Relaxed surfaces of HgPt2Te3 (P-3m1)

Miller indices refer to the conventional cell with roughly a = 7.9 Å, c = 5.5 Å. A slab's termination, or an adsorbate's site, needn't be the most stable one. Unless it was free, the lattice is the bulk crystal's, which may come from another functional.

A (0001) slab (4 Hg, 8 Pt and 12 Te atoms), relaxed in r2SCAN+rVV10:
24
Lattice="7.9055 0 0 -3.9528 6.8464 0 0 0 23.1667" pbc="T T F"
Hg 0 4.564 7.25
Te 1.986 1.146 7.505
Te 5.92 1.146 7.505
Te 3.953 4.554 7.505
Pt 0 0 8.922
Pt 3.953 0.026 8.858
Pt 1.999 3.41 8.858
Pt 5.907 3.41 8.858
Te 0 2.362 10.227
Te -1.907 5.665 10.227
Te 1.907 5.665 10.227
Hg 3.953 2.282 10.561
Hg 0 4.564 12.605
Te 2.046 1.181 12.94
Te 5.86 1.181 12.94
Te 3.953 4.484 12.94
Pt 0 0 14.245
Pt -1.954 3.436 14.309
Pt 1.954 3.436 14.309
Pt 0 6.821 14.309
Te 0 2.293 15.662
Te -1.967 5.7 15.662
Te 1.967 5.7 15.662
Hg 3.953 2.282 15.916
